Relaxed structures from a DFT study of AlH2F adsorbed on Al/Ni-terminated NiAl(110)

They can include metastable forms and reference structures, such as a clean host or a free molecule. Learned potentials proposed many of the starting structures, and made any amorphous part.

A slab (Al33FH2Ni32), relaxed in rev-vdW-DF2 with the first 32 atoms held:
68
Lattice="9.9787 0 0 -3.3262 9.408 0 0 0 22.5" pbc="T T F"
Ni 0 0 6
Al 2.495 0 6
Ni 4.989 0 6
Al 7.484 0 6
Al -0.832 2.352 6
Ni 1.663 2.352 6
Al 4.158 2.352 6
Ni 6.652 2.352 6
Ni -1.663 4.704 6
Al 0.832 4.704 6
Ni 3.326 4.704 6
Al 5.821 4.704 6
Al -2.495 7.056 6
Ni 0 7.056 6
Al 2.495 7.056 6
Ni 4.989 7.056 6
Al 0.832 1.176 8.037
Ni 3.326 1.176 8.037
Al 5.821 1.176 8.037
Ni 8.316 1.176 8.037
Ni 0 3.528 8.037
Al 2.495 3.528 8.037
Ni 4.989 3.528 8.037
Al 7.484 3.528 8.037
Al -0.832 5.88 8.037
Ni 1.663 5.88 8.037
Al 4.158 5.88 8.037
Ni 6.653 5.88 8.037
Ni -1.663 8.232 8.037
Al 0.832 8.232 8.037
Ni 3.326 8.232 8.037
Al 5.821 8.232 8.037
Ni 1.661 2.35 10.033
Al 4.153 2.339 10.048
Al -0.826 2.356 10.03
Ni 6.646 2.354 10.023
Al 0.839 4.7 10.047
Ni 3.335 4.695 10.028
Al 2.504 7.048 10.03
Ni 0.001 7.069 10.02
Ni 1.662 9.402 10.032
Al 2.496 0.004 10.059
Al 7.479 0.002 10.056
Al 5.828 4.717 10.079
Ni 8.3 4.716 10.072
Al 7.479 7.042 10.07
Ni 5.027 7.069 10.114
Ni 6.653 9.385 10.069
Ni 8.322 1.222 11.943
Ni 3.338 1.174 11.989
Ni 0.008 3.509 11.968
Ni 4.97 3.483 11.955
Ni 1.699 5.881 11.962
Ni -1.652 8.185 11.998
Ni 3.286 8.21 11.952
Al 7.49 3.503 12.138
Al -0.742 5.864 12.096
Al 4.152 5.862 12.131
Ni 6.701 5.863 12.135
Al 0.851 1.165 12.152
Al 5.832 1.162 12.168
Al 2.497 3.521 12.167
Al 0.824 8.226 12.173
Al 5.729 8.325 12.279
H 6.56 5.632 13.674
Al -2.481 7.19 14.065
F 5.98 8.196 14.166
H -1.84 6.992 15.496

A slab (Al33FH2Ni32), relaxed in rev-vdW-DF2 with the first 32 atoms held:
68
Lattice="9.9787 0 0 -3.3262 9.408 0 0 0 22.5" pbc="T T F"
Ni 0 0 6
Al 2.495 0 6
Ni 4.989 0 6
Al 7.484 0 6
Al -0.832 2.352 6
Ni 1.663 2.352 6
Al 4.158 2.352 6
Ni 6.652 2.352 6
Ni -1.663 4.704 6
Al 0.832 4.704 6
Ni 3.326 4.704 6
Al 5.821 4.704 6
Al -2.495 7.056 6
Ni 0 7.056 6
Al 2.495 7.056 6
Ni 4.989 7.056 6
Al 0.832 1.176 8.037
Ni 3.326 1.176 8.037
Al 5.821 1.176 8.037
Ni 8.316 1.176 8.037
Ni 0 3.528 8.037
Al 2.495 3.528 8.037
Ni 4.989 3.528 8.037
Al 7.484 3.528 8.037
Al -0.832 5.88 8.037
Ni 1.663 5.88 8.037
Al 4.158 5.88 8.037
Ni 6.653 5.88 8.037
Ni -1.663 8.232 8.037
Al 0.832 8.232 8.037
Ni 3.326 8.232 8.037
Al 5.821 8.232 8.037
Al 2.495 0 10.036
Al 4.162 2.349 10.046
Ni 1.664 2.358 10.028
Ni -1.658 4.707 10.028
Al 0.832 4.704 10.041
Ni 3.321 4.701 10.028
Al 5.821 4.704 10.036
Ni -0.001 7.05 10.028
Al 7.48 7.059 10.046
Al 7.484 0 10.122
Ni 9.958 0.016 10.063
Ni 6.675 2.338 10.063
Al 9.143 2.345 10.082
Al 2.499 7.063 10.082
Ni 4.967 7.07 10.063
Ni 1.684 9.392 10.063
Ni 3.308 1.172 11.965
Ni 4.987 3.546 11.965
Ni 0.028 3.567 11.966
Ni 1.635 5.84 11.966
Ni 6.655 5.862 11.965
Ni -1.645 8.236 11.965
Al 0.866 1.179 12.141
Al 5.754 1.223 12.104
Al 7.475 3.562 12.141
Al 4.166 5.846 12.141
Al 0.797 8.229 12.141
Al 5.888 8.185 12.104
Ni 8.36 1.238 12.202
Al 2.501 3.523 12.179
Al -0.838 5.884 12.179
Ni 3.283 8.171 12.202
H 8.572 1.546 13.691
H 3.068 7.867 13.691
Al 7.485 0 13.982
F 7.485 0 15.643

A slab (Al33FH2Ni32), relaxed in rev-vdW-DF2 with the first 32 atoms held:
68
Lattice="9.9787 0 0 -3.3262 9.408 0 0 0 22.5" pbc="T T F"
Ni 0 0 6
Al 2.495 0 6
Ni 4.989 0 6
Al 7.484 0 6
Al -0.832 2.352 6
Ni 1.663 2.352 6
Al 4.158 2.352 6
Ni 6.652 2.352 6
Ni -1.663 4.704 6
Al 0.832 4.704 6
Ni 3.326 4.704 6
Al 5.821 4.704 6
Al -2.495 7.056 6
Ni 0 7.056 6
Al 2.495 7.056 6
Ni 4.989 7.056 6
Al 0.832 1.176 8.037
Ni 3.326 1.176 8.037
Al 5.821 1.176 8.037
Ni 8.316 1.176 8.037
Ni 0 3.528 8.037
Al 2.495 3.528 8.037
Ni 4.989 3.528 8.037
Al 7.484 3.528 8.037
Al -0.832 5.88 8.037
Ni 1.663 5.88 8.037
Al 4.158 5.88 8.037
Ni 6.653 5.88 8.037
Ni -1.663 8.232 8.037
Al 0.832 8.232 8.037
Ni 3.326 8.232 8.037
Al 5.821 8.232 8.037
Al 2.487 0.006 10.05
Ni 4.998 0.004 10.026
Ni 9.977 0.002 10.033
Al 9.134 2.346 10.046
Ni 1.648 2.356 10.029
Al 4.144 2.357 10.031
Ni 6.643 2.354 10.033
Ni 8.312 4.7 10.024
Al -2.494 7.067 10.03
Al 7.488 0.013 10.051
Al 0.832 4.711 10.071
Ni 3.319 4.741 10.118
Al 5.822 4.702 10.053
Ni 0.016 7.048 10.079
Al 2.479 7.048 10.07
Ni 4.966 7.057 10.075
Ni 6.694 5.909 11.941
Ni 3.305 1.209 11.966
Ni 8.307 1.194 11.986
Ni -0.043 3.495 11.955
Ni 4.973 3.483 11.952
Ni -1.69 8.242 11.971
Ni 3.278 8.259 11.98
Al 2.472 3.519 12.134
Al -0.872 5.881 12.143
Ni 1.591 5.903 12.116
Al 0.784 8.31 12.122
Al 0.818 1.18 12.173
Al 5.81 1.177 12.176
Al 7.463 3.537 12.168
Al 4.274 5.833 12.228
Al 5.798 8.252 12.161
H 1.551 5.618 13.644
H 4.084 5.957 13.981
Al 2.713 7.041 13.964
F 2.4 7.53 15.522

A slab (Al33FH2Ni32), relaxed in rev-vdW-DF2 with the first 32 atoms held:
68
Lattice="9.9787 0 0 -3.3262 9.408 0 0 0 22.5" pbc="T T F"
Ni 0 0 6
Al 2.495 0 6
Ni 4.989 0 6
Al 7.484 0 6
Al -0.832 2.352 6
Ni 1.663 2.352 6
Al 4.158 2.352 6
Ni 6.652 2.352 6
Ni -1.663 4.704 6
Al 0.832 4.704 6
Ni 3.326 4.704 6
Al 5.821 4.704 6
Al -2.495 7.056 6
Ni 0 7.056 6
Al 2.495 7.056 6
Ni 4.989 7.056 6
Al 0.832 1.176 8.037
Ni 3.326 1.176 8.037
Al 5.821 1.176 8.037
Ni 8.316 1.176 8.037
Ni 0 3.528 8.037
Al 2.495 3.528 8.037
Ni 4.989 3.528 8.037
Al 7.484 3.528 8.037
Al -0.832 5.88 8.037
Ni 1.663 5.88 8.037
Al 4.158 5.88 8.037
Ni 6.653 5.88 8.037
Ni -1.663 8.232 8.037
Al 0.832 8.232 8.037
Ni 3.326 8.232 8.037
Al 5.821 8.232 8.037
Al 4.168 2.345 10.048
Ni 1.67 2.357 10.026
Ni -1.654 4.697 10.03
Al 0.836 4.701 10.042
Ni 3.324 4.695 10.026
Al 5.828 4.69 10.035
Al -2.486 7.05 10.042
Ni 0.01 7.05 10.03
Al -0.816 9.406 10.035
Ni -0.002 0.016 10.058
Ni 6.676 2.324 10.058
Al 9.148 2.338 10.087
Al 2.508 7.06 10.087
Ni 4.974 7.052 10.058
Ni 1.697 9.395 10.058
Al 4.171 9.398 10.124
Ni 3.325 1.161 11.968
Ni 5.003 3.534 11.968
Ni 0.038 3.559 11.968
Ni 1.646 5.834 11.968
Ni 6.673 5.841 11.958
Ni -1.62 8.226 11.958
Al 0.892 1.174 12.144
Al 5.771 1.211 12.11
Al 7.495 3.53 12.147
Al 4.18 5.824 12.144
Al 0.833 8.221 12.147
Al 5.916 8.164 12.078
Ni 8.415 1.185 12.204
Al 2.513 3.515 12.179
Al -0.824 5.875 12.18
Ni 3.351 8.135 12.204
H 8.889 1.183 13.675
H 3.51 7.69 13.675
Al 7.372 0.079 13.991
F 7.287 0.139 15.648
